Relaxed structures from a DFT study of Sn on Si's site next to interstitial H in Si (Fd-3m)

They can include metastable forms, forms that only their symmetry keeps from distorting, and reference structures, such as a clean host or a free molecule. Many lattices were held, and may come from another functional. Learned potentials proposed many of the starting structures, and made any amorphous part.

A supercell with the defect (1 H, 63 Si and 1 Sn atoms, charge +1), relaxed in r2SCAN:
65
Lattice="10.8884 0 0 0 0 10.8885 0 -10.8885 0" pbc="T T T"
Si 0.681 -10.214 0.676
Si 3.396 -7.481 0.685
Si 8.856 -7.497 0.674
Si 0.648 -4.791 0.695
Si 6.121 -4.784 0.686
Si 8.854 -2.027 0.687
Si 6.247 -10.061 0.83
Si 3.253 -2.26 0.832
Si 10.215 -8.853 2.039
Si 2.036 -6.128 2.048
Si 7.496 -6.137 2.035
Si 10.202 -3.402 2.045
Si 4.762 -8.783 2.103
Si 4.781 -3.466 2.099
Si 2.016 -0.689 2.068
Si 7.514 -0.684 2.08
Si 3.407 -10.215 3.404
Si 8.86 -10.204 3.416
Si 0.679 -7.493 3.406
Si 6.125 -7.445 3.44
Si 3.39 -4.791 3.436
Si 8.848 -4.778 3.397
Si 0.669 -2.051 3.415
Si 6.124 -2.046 3.411
Si 10.23 -0.667 4.741
Si 2.045 -8.852 4.758
Si 7.489 -8.837 4.762
Si 4.759 -6.117 4.789
Si 10.211 -6.128 4.763
Si 2.038 -3.403 4.769
Si 7.492 -3.415 4.751
Si 4.768 -0.682 4.759
Si 0.665 -10.201 6.111
Si 6.135 -10.219 6.111
Si 3.41 -7.496 6.116
Si 8.843 -7.483 6.126
Si 0.689 -4.779 6.127
Si 6.125 -4.769 6.124
Si 8.914 -2.073 6.059
Si 3.394 -2.026 6.117
Si 7.603 -0.676 7.37
Si 4.79 -8.833 7.462
Si 10.206 -8.836 7.481
Si 2.051 -6.137 7.479
Si 7.484 -6.123 7.487
Si 4.73 -3.427 7.454
Si 10.222 -3.415 7.481
Si 2.001 -0.682 7.456
Si 6.363 -2.223 8.608
Si 3.254 -10.062 8.723
Si 8.862 -10.219 8.838
Si 6.123 -7.483 8.849
Si 0.64 -7.445 8.845
Si 8.848 -4.769 8.846
Si 0.674 -2.045 8.848
Si 3.4 -4.783 8.855
H 5.763 -0.958 9.212
Si 1.979 -8.783 10.207
Si 7.509 -8.832 10.183
Si 4.763 -6.133 10.211
Si 10.183 -6.116 10.214
Si 1.984 -3.466 10.193
Si 7.517 -3.427 10.239
Si 10.213 -0.681 10.205
Sn 4.487 -0.479 10.484

A supercell with the defect (1 H, 63 Si and 1 Sn atoms, charge +1), relaxed in HSE06:
65
Lattice="10.8884 0 0 0 0 10.8885 0 -10.8885 0" pbc="T T T"
Si 0.681 -10.215 0.676
Si 3.396 -7.482 0.685
Si 8.856 -7.497 0.675
Si 0.648 -4.791 0.694
Si 6.121 -4.785 0.686
Si 8.854 -2.027 0.688
Si 6.247 -10.061 0.831
Si 3.253 -2.26 0.832
Si 10.216 -8.853 2.039
Si 2.037 -6.128 2.047
Si 7.497 -6.137 2.035
Si 10.203 -3.402 2.045
Si 4.762 -8.783 2.103
Si 4.782 -3.466 2.1
Si 2.016 -0.689 2.068
Si 7.515 -0.684 2.081
Si 3.408 -10.215 3.403
Si 8.86 -10.204 3.417
Si 0.679 -7.494 3.406
Si 6.126 -7.446 3.441
Si 3.39 -4.791 3.436
Si 8.848 -4.777 3.397
Si 0.669 -2.05 3.415
Si 6.124 -2.046 3.411
Si 10.23 -0.667 4.741
Si 2.045 -8.852 4.757
Si 7.489 -8.838 4.762
Si 4.759 -6.117 4.788
Si 10.211 -6.128 4.762
Si 2.038 -3.403 4.769
Si 7.492 -3.415 4.751
Si 4.768 -0.682 4.759
Si 0.665 -10.202 6.111
Si 6.134 -10.22 6.111
Si 3.409 -7.496 6.116
Si 8.843 -7.483 6.126
Si 0.688 -4.778 6.127
Si 6.125 -4.769 6.124
Si 8.914 -2.073 6.059
Si 3.393 -2.026 6.117
Si 7.602 -0.676 7.372
Si 4.79 -8.832 7.462
Si 10.206 -8.836 7.481
Si 2.05 -6.137 7.478
Si 7.484 -6.123 7.487
Si 4.729 -3.428 7.453
Si 10.222 -3.415 7.481
Si 2.001 -0.682 7.456
Si 6.361 -2.224 8.61
Si 3.253 -10.062 8.724
Si 8.861 -10.219 8.839
Si 6.123 -7.483 8.849
Si 0.64 -7.445 8.845
Si 8.848 -4.769 8.846
Si 0.673 -2.045 8.848
Si 3.399 -4.784 8.854
H 5.763 -0.953 9.21
Si 1.979 -8.783 10.206
Si 7.51 -8.831 10.183
Si 4.764 -6.133 10.21
Si 10.183 -6.116 10.213
Si 1.984 -3.466 10.191
Si 7.518 -3.428 10.241
Si 10.213 -0.681 10.205
Sn 4.487 -0.478 10.485

A supercell with the defect (1 H, 63 Si and 1 Sn atoms, charge +1), relaxed in PBEsol:
65
Lattice="10.8884 0 0 0 0 10.8885 0 -10.8885 0" pbc="T T T"
Si 0.688 -10.219 0.674
Si 3.394 -7.484 0.686
Si 8.856 -7.51 0.673
Si 0.642 -4.796 0.7
Si 6.122 -4.79 0.689
Si 8.855 -2.024 0.692
Si 6.242 -10.066 0.83
Si 3.251 -2.287 0.832
Si 10.221 -8.859 2.038
Si 2.035 -6.131 2.049
Si 7.5 -6.146 2.032
Si 10.201 -3.401 2.048
Si 4.762 -8.781 2.104
Si 4.785 -3.478 2.109
Si 2.028 -0.693 2.058
Si 7.514 -0.684 2.083
Si 3.411 -10.218 3.398
Si 8.856 -10.2 3.417
Si 0.679 -7.496 3.407
Si 6.119 -7.436 3.446
Si 3.383 -4.794 3.442
Si 8.847 -4.783 3.395
Si 0.67 -2.045 3.411
Si 6.124 -2.048 3.412
Si 10.23 -0.661 4.74
Si 2.047 -8.859 4.754
Si 7.486 -8.832 4.761
Si 4.752 -6.111 4.802
Si 10.211 -6.129 4.764
Si 2.032 -3.4 4.77
Si 7.488 -3.423 4.75
Si 4.769 -0.682 4.759
Si 8.924 -2.088 6.049
Si 0.663 -10.199 6.114
Si 6.141 -10.223 6.109
Si 3.413 -7.511 6.119
Si 8.84 -7.479 6.127
Si 0.692 -4.784 6.13
Si 6.119 -4.759 6.138
Si 3.388 -2.021 6.114
Si 7.615 -0.682 7.358
Si 4.797 -8.843 7.467
Si 10.206 -8.831 7.482
Si 2.055 -6.146 7.476
Si 7.48 -6.121 7.49
Si 4.719 -3.412 7.464
Si 10.223 -3.422 7.485
Si 1.998 -0.681 7.457
Si 6.35 -2.199 8.621
Si 3.255 -10.066 8.728
Si 8.863 -10.222 8.833
Si 0.635 -7.438 8.848
Si 0.673 -2.046 8.849
Si 6.122 -7.484 8.851
Si 3.399 -4.788 8.853
Si 8.834 -4.759 8.851
H 5.825 -0.833 9.148
Si 1.976 -8.782 10.206
Si 7.506 -8.841 10.178
Si 4.762 -6.135 10.213
Si 10.17 -6.112 10.217
Si 1.975 -3.478 10.188
Si 10.214 -0.682 10.205
Si 7.505 -3.414 10.25
Sn 4.497 -0.511 10.475

A supercell with the defect (1 H, 63 Si and 1 Sn atoms, charge +1), relaxed in RPBE:
65
Lattice="10.8884 0 0 0 0 10.8885 0 -10.8885 0" pbc="T T T"
Si 0.685 -10.217 0.675
Si 3.396 -7.483 0.685
Si 8.856 -7.504 0.673
Si 0.644 -4.795 0.696
Si 6.122 -4.787 0.686
Si 8.855 -2.026 0.688
Si 6.252 -10.059 0.834
Si 3.243 -2.286 0.841
Si 10.219 -8.856 2.038
Si 2.036 -6.13 2.048
Si 7.498 -6.141 2.033
Si 10.202 -3.402 2.046
Si 4.763 -8.781 2.105
Si 4.785 -3.475 2.107
Si 2.021 -0.692 2.065
Si 7.516 -0.686 2.082
Si 3.41 -10.217 3.4
Si 8.859 -10.202 3.416
Si 0.679 -7.495 3.406
Si 6.124 -7.439 3.444
Si 3.386 -4.794 3.439
Si 8.848 -4.78 3.396
Si 0.669 -2.049 3.414
Si 6.125 -2.046 3.411
Si 10.23 -0.664 4.74
Si 2.046 -8.855 4.755
Si 7.488 -8.834 4.761
Si 4.756 -6.115 4.797
Si 10.212 -6.129 4.763
Si 2.036 -3.401 4.77
Si 7.49 -3.419 4.75
Si 4.769 -0.682 4.76
Si 0.665 -10.2 6.112
Si 6.139 -10.22 6.109
Si 3.411 -7.504 6.118
Si 8.842 -7.481 6.126
Si 0.691 -4.781 6.128
Si 6.122 -4.763 6.131
Si 8.92 -2.081 6.052
Si 3.392 -2.024 6.116
Si 7.612 -0.677 7.361
Si 4.795 -8.837 7.464
Si 10.207 -8.833 7.481
Si 2.054 -6.141 7.477
Si 7.482 -6.121 7.487
Si 4.726 -3.418 7.461
Si 10.223 -3.418 7.482
Si 1.999 -0.682 7.456
Si 6.36 -2.208 8.612
Si 3.251 -10.06 8.722
Si 8.864 -10.22 8.835
Si 6.123 -7.483 8.849
Si 0.637 -7.44 8.845
Si 8.841 -4.763 8.847
Si 0.673 -2.045 8.847
Si 3.401 -4.786 8.853
H 5.787 -0.903 9.183
Si 1.976 -8.781 10.206
Si 7.509 -8.836 10.177
Si 4.763 -6.134 10.212
Si 10.174 -6.114 10.215
Si 1.977 -3.475 10.187
Si 7.511 -3.42 10.244
Si 10.213 -0.682 10.205
Sn 4.478 -0.49 10.496
